Relaxed structures: Pm-3m MgPd(110) on Ima2 Ba2In2O5(100)

8 cells of MgPd(110) on 3 of Ba2In2O5(100), with [001] along [010]; the film is strained by +0.6% and −2.8% in the plane and +1.5% along its normal. The learned potential PET-MAD placed the film on the substrate, for up to three pairs of terminations. DFT then relaxed up to 6 Å on each side of the interface, with the rest of the substrate held and the rest of the film rigid, and the same atoms of each slab alone.

The interface (36 Ba, 36 In, 48 Mg, 90 O and 48 Pd atoms), relaxed in r2SCAN+rVV10:
258
Lattice="0 6.109 0 -17.8807 0 0 0 0 51.84" pbc="T T F"
O -14.88 3.656 6.506
O -8.919 3.656 6.506
O -2.959 3.656 6.506
In -14.913 5.389 7.207
In -8.953 5.389 7.207
In -2.993 5.389 7.207
O -14.948 0.383 8.794
O -8.988 0.383 8.794
O -3.027 0.383 8.794
O -12.098 2.768 9.276
O -6.138 2.768 9.276
O -0.178 2.768 9.276
Ba -14.835 2.927 9.485
Ba -8.875 2.927 9.485
Ba -2.915 2.927 9.485
Ba -11.941 0.22 9.605
Ba -5.981 0.22 9.605
Ba -0.02 0.22 9.605
O -16.37 4.613 11.245
O -10.41 4.613 11.245
O -4.45 4.613 11.245
In -11.94 3.1 11.324
In -5.979 3.1 11.324
In -0.019 3.1 11.324
O -13.427 4.67 11.289
O -7.467 4.67 11.289
O -1.506 4.67 11.289
O -16.396 1.521 11.518
O -10.436 1.521 11.518
O -4.475 1.521 11.518
In -14.926 0.003 11.553
In -8.966 0.003 11.553
In -3.006 0.003 11.553
O -13.457 1.51 11.571
O -7.497 1.51 11.571
O -1.536 1.51 11.571
Ba -14.901 3.143 13.242
Ba -8.941 3.143 13.242
Ba -2.981 3.143 13.242
Ba -11.921 6.021 13.242
Ba -5.961 6.021 13.242
Ba -0.001 6.021 13.242
O -12.079 3.382 13.707
O -6.119 3.382 13.707
O -0.159 3.382 13.707
O -15.059 5.782 13.707
O -9.099 5.782 13.707
O -3.139 5.782 13.707
In -14.749 0.379 15.597
In -8.789 0.379 15.597
In -2.828 0.379 15.597
O -12.697 0.802 15.597
O -6.737 0.802 15.597
O -0.776 0.802 15.597
O -15.677 2.253 15.597
O -9.717 2.253 15.597
O -3.756 2.253 15.597
In -17.729 2.676 15.597
In -11.769 2.676 15.597
In -5.809 2.676 15.597
O -12.079 3.382 17.488
O -6.119 3.382 17.488
O -0.159 3.382 17.488
O -15.059 5.782 17.488
O -9.099 5.782 17.488
O -3.139 5.782 17.488
Ba -14.901 3.143 17.952
Ba -8.941 3.143 17.952
Ba -2.981 3.143 17.952
Ba -11.921 6.021 17.952
Ba -5.961 6.021 17.952
Ba -0.001 6.021 17.952
O -13.417 1.501 19.635
O -7.457 1.501 19.635
O -1.497 1.501 19.635
O -16.397 1.553 19.635
O -10.437 1.553 19.635
O -4.477 1.553 19.635
In -14.93 0 19.77
In -8.969 0 19.77
In -3.009 0 19.77
In -11.95 3.055 19.77
In -5.989 3.055 19.77
In -0.029 3.055 19.77
O -16.397 4.556 19.904
O -13.417 4.608 19.904
O -10.437 4.556 19.904
O -7.457 4.608 19.904
O -4.477 4.556 19.904
O -1.497 4.608 19.904
Ba -11.921 0.088 21.588
Ba -5.961 0.088 21.588
Ba -0.001 0.088 21.588
Ba -14.901 2.966 21.588
Ba -8.941 2.966 21.588
Ba -2.981 2.966 21.588
O -15.059 0.327 22.052
O -9.099 0.327 22.052
O -3.139 0.327 22.052
O -12.079 2.727 22.052
O -6.119 2.727 22.052
O -0.159 2.727 22.052
In -17.729 3.433 23.942
In -11.769 3.433 23.942
In -5.809 3.433 23.942
O -15.677 3.856 23.942
O -9.717 3.856 23.942
O -3.756 3.856 23.942
O -12.697 5.307 23.942
O -6.737 5.307 23.942
O -0.776 5.307 23.942
In -14.749 5.73 23.942
In -8.789 5.73 23.942
In -2.828 5.73 23.942
O -15.059 0.327 25.833
O -9.099 0.327 25.833
O -3.139 0.327 25.833
O -12.079 2.727 25.833
O -6.119 2.727 25.833
O -0.159 2.727 25.833
Ba -11.921 0.088 26.297
Ba -5.961 0.088 26.297
Ba -0.001 0.088 26.297
Ba -14.901 2.966 26.297
Ba -8.941 2.966 26.297
Ba -2.981 2.966 26.297
O -13.455 4.586 28.011
O -10.495 4.587 27.976
O -7.527 4.559 27.969
O -4.449 4.566 27.963
O -1.495 4.583 28.002
In -14.938 0.021 28.064
In -11.924 3.039 28.128
O -16.398 4.579 28.055
In -8.97 6.095 28.082
In -2.999 6.106 28.079
O -13.427 1.512 28.184
O -16.386 1.57 28.244
In -5.977 3.074 28.159
In -0.047 3.054 28.206
O -10.431 1.537 28.258
O -7.451 1.471 28.284
O -4.47 1.531 28.262
O -1.491 1.503 28.278
Ba -12.068 6.011 29.788
Ba -3.165 3.108 29.947
Ba -14.918 3.165 29.937
Ba -17.802 6.026 29.905
Ba -8.733 3.08 29.958
Ba -5.975 6.083 30.21
O -12.068 3.202 30.334
O -5.996 3.397 30.284
O -9.078 5.812 30.305
O -2.975 5.865 30.292
O -14.831 5.99 30.357
O -17.829 3.282 30.461
Mg -11.847 2.855 32.142
In -9.797 6.041 32.148
In -2.466 6.093 32.198
Mg -17.824 2.683 32.275
In -14.944 0.411 32.353
O -16.995 0.91 32.382
O -4.447 0.757 32.816
O -7.955 0.803 32.921
Mg -3.95 2.402 33.789
Mg -17.465 5.801 33.83
Mg -8.553 2.377 33.925
Pd -13.565 2.155 33.953
Pd -1.781 4.141 34.025
Pd -15.365 4.168 33.967
Pd -11.031 1.105 34.128
Pd -10.585 4.144 34.067
Mg -12.962 5.383 34.068
Pd -1.546 1.348 34.232
Mg -4.182 5.499 34.208
Mg -8.246 5.512 34.283
Pd -6.206 0.998 34.364
Pd -6.224 3.869 34.395
Mg -15.233 2.491 36.11
Pd -17.424 4.066 36.101
Mg -15.205 5.575 36.191
Pd -17.445 1.009 36.329
Mg -10.741 2.525 36.302
Pd -12.978 3.959 36.292
Pd -4.006 3.994 36.342
Mg -10.729 5.578 36.321
Mg -1.775 5.619 36.261
Pd -12.949 0.962 36.374
Pd -8.476 0.993 36.41
Pd -4.013 1.018 36.37
Mg -1.764 2.613 36.39
Pd -8.497 3.972 36.364
Mg -6.248 2.468 36.487
Mg -6.231 5.538 36.457
Pd -15.195 0.986 38.485
Mg -17.407 2.536 38.519
Pd -15.18 4.025 38.495
Mg -12.966 5.545 38.546
Mg -17.405 5.555 38.491
Pd -10.716 0.98 38.585
Pd -1.772 0.991 38.579
Mg -12.965 2.495 38.57
Mg -8.504 2.503 38.616
Mg -3.989 2.513 38.608
Pd -10.727 4.027 38.574
Pd -6.247 4.028 38.649
Pd -1.766 4.072 38.581
Mg -8.504 5.547 38.583
Mg -3.99 5.563 38.564
Pd -6.246 0.967 38.661
Pd -17.424 0.98 40.828
Pd -12.954 0.98 40.828
Pd -8.484 0.98 40.828
Pd -4.014 0.98 40.828
Mg -15.189 2.508 40.828
Mg -10.719 2.508 40.828
Mg -6.249 2.508 40.828
Mg -1.779 2.508 40.828
Pd -17.424 4.035 40.828
Pd -12.954 4.035 40.828
Pd -8.484 4.035 40.828
Pd -4.014 4.035 40.828
Mg -15.189 5.562 40.828
Mg -10.719 5.562 40.828
Mg -6.249 5.562 40.828
Mg -1.779 5.562 40.828
Mg -17.428 2.508 43.041
Mg -12.958 2.508 43.041
Mg -8.487 2.508 43.041
Mg -4.017 2.508 43.041
Mg -17.428 5.562 43.041
Mg -12.958 5.562 43.041
Mg -8.487 5.562 43.041
Mg -4.017 5.562 43.041
Pd -15.193 0.981 43.075
Pd -10.722 0.981 43.075
Pd -6.252 0.981 43.075
Pd -1.782 0.981 43.075
Pd -15.193 4.035 43.075
Pd -10.722 4.035 43.075
Pd -6.252 4.035 43.075
Pd -1.782 4.035 43.075
Pd -17.433 0.982 45.17
Pd -12.962 0.982 45.17
Pd -8.492 0.982 45.17
Pd -4.022 0.982 45.17
Pd -17.433 4.037 45.17
Pd -12.962 4.037 45.17
Pd -8.492 4.037 45.17
Pd -4.022 4.037 45.17
Mg -15.196 2.511 45.391
Mg -10.726 2.511 45.391
Mg -6.255 2.511 45.391
Mg -1.785 2.511 45.391
Mg -15.196 5.566 45.391
Mg -10.726 5.566 45.391
Mg -6.255 5.566 45.391
Mg -1.785 5.566 45.391

The strained slab of Pm-3m MgPd(110) alone (48 Mg and 48 Pd atoms), relaxed in r2SCAN+rVV10:
96
Lattice="0 6.109 0 -17.8807 0 0 0 0 25.6" pbc="T T F"
Mg -17.442 2.523 7.064
Mg -12.974 2.523 7.063
Mg -8.502 2.523 7.063
Mg -4.034 2.523 7.064
Mg -17.444 5.578 7.063
Mg -12.972 5.578 7.062
Mg -8.504 5.578 7.063
Mg -4.032 5.578 7.064
Pd -15.208 0.994 7.34
Pd -10.738 0.996 7.34
Pd -6.268 0.995 7.339
Pd -1.797 0.997 7.34
Pd -10.738 4.05 7.34
Pd -1.797 4.049 7.34
Pd -15.208 4.052 7.34
Pd -6.268 4.051 7.339
Pd -17.441 0.995 9.397
Pd -12.97 0.995 9.397
Pd -8.5 0.995 9.397
Pd -4.03 0.995 9.397
Pd -17.441 4.05 9.397
Pd -12.97 4.05 9.397
Pd -8.5 4.05 9.397
Pd -4.03 4.05 9.397
Mg -15.205 2.522 9.461
Mg -10.735 2.522 9.462
Mg -6.265 2.523 9.46
Mg -1.794 2.522 9.461
Mg -15.205 5.577 9.462
Mg -10.735 5.577 9.461
Mg -6.265 5.577 9.461
Mg -1.795 5.577 9.46
Pd -15.202 0.995 11.693
Pd -10.731 0.995 11.693
Pd -6.261 0.995 11.693
Pd -1.791 0.995 11.693
Mg -17.437 2.522 11.653
Mg -12.967 2.522 11.652
Mg -8.496 2.522 11.653
Mg -4.026 2.522 11.653
Pd -15.201 4.049 11.693
Pd -10.731 4.049 11.693
Pd -6.261 4.049 11.693
Pd -1.791 4.05 11.693
Mg -17.437 5.577 11.653
Mg -12.967 5.577 11.653
Mg -8.496 5.577 11.653
Mg -4.027 5.577 11.653
Pd -17.434 0.994 13.922
Pd -12.964 0.994 13.922
Pd -8.494 0.994 13.922
Pd -4.023 0.994 13.922
Mg -15.199 2.522 13.922
Mg -10.729 2.522 13.922
Mg -6.258 2.522 13.922
Mg -1.788 2.522 13.922
Pd -17.434 4.049 13.922
Pd -12.964 4.049 13.922
Pd -8.494 4.049 13.922
Pd -4.023 4.049 13.922
Mg -15.199 5.576 13.922
Mg -10.729 5.576 13.922
Mg -6.258 5.576 13.922
Mg -1.788 5.576 13.922
Mg -17.437 2.521 16.136
Mg -12.967 2.521 16.136
Mg -8.497 2.521 16.136
Mg -4.027 2.521 16.136
Mg -17.437 5.576 16.136
Mg -12.967 5.576 16.136
Mg -8.497 5.576 16.136
Mg -4.027 5.576 16.136
Pd -15.202 0.994 16.169
Pd -10.732 0.994 16.169
Pd -6.262 0.994 16.169
Pd -1.791 0.994 16.169
Pd -15.202 4.049 16.169
Pd -10.732 4.049 16.169
Pd -6.262 4.049 16.169
Pd -1.791 4.049 16.169
Pd -17.442 0.996 18.265
Pd -12.972 0.996 18.265
Pd -8.502 0.996 18.265
Pd -4.032 0.996 18.265
Pd -17.442 4.051 18.265
Pd -12.972 4.051 18.265
Pd -8.502 4.051 18.265
Pd -4.032 4.051 18.265
Mg -15.205 2.525 18.485
Mg -10.735 2.525 18.485
Mg -6.265 2.525 18.485
Mg -1.795 2.525 18.485
Mg -15.205 5.58 18.485
Mg -10.735 5.58 18.485
Mg -6.265 5.58 18.485
Mg -1.795 5.58 18.485
